Crystal record: Cs3NbAl2B3 (P-62m)

Cs3NbAl2B3 was derived from Cs3NbAl2C3 (P-62m; itself a randomly generated crystal) by replacing C by B.

Method
PBE: plane-wave DFT (Quantum ESPRESSO), gave the structure
PET-OMat-S: machine-learned potential, relaxed for itself

Computing times, on virtual CPUs of a shared server
Method | k-points | One run
PBE (Quantum ESPRESSO) | 6×6×6 | 2.8 min on 2 CPUs
PET-OMat-S | n/a | under 1 s on 1 CPU
One run is the wall time to compute the 9-atom cell from scratch, at fixed geometry with those k-points, plus any analysis of its bands, orbitals and charges, which differs between methods.

The density of states is a broadened average over interpolated bands, and can be 20% or more from the value at the Fermi level itself.

Structure
The crystal is hexagonal (P-62m). Its primitive cell in POSCAR format:
Cs3NbAl2B3
1.0
5.7054 3.294 0
-5.7054 3.294 0
0 0 6.1243
B Al Nb Cs
3 2 1 3
Direct
0.3337 0.3337 0
0.6663 0 0
0 0.6663 0
0.3333 0.6667 0
0.6667 0.3333 0
0 0 0
0.6651 0.6651 0.5
0 0.3349 0.5
0.3349 0 0.5

Properties
Property | PBE | PET-OMat-S
Formation energy (eV/atom) | 0.772 | 0.734
Volume per atom (Å³) | 25.58 | 26.12
Density of states at E_F (states/eV per atom) | 1.02 | n/a

It has no band gap in PBE, and the states at the Fermi level are mainly Nb d and B p.

Stability
At 0 K, PET-OMat-S finds it unstable, with imaginary vibration in a supercell of 72 atoms (down to 35i cm⁻¹). In PBE it is unstable against its elements.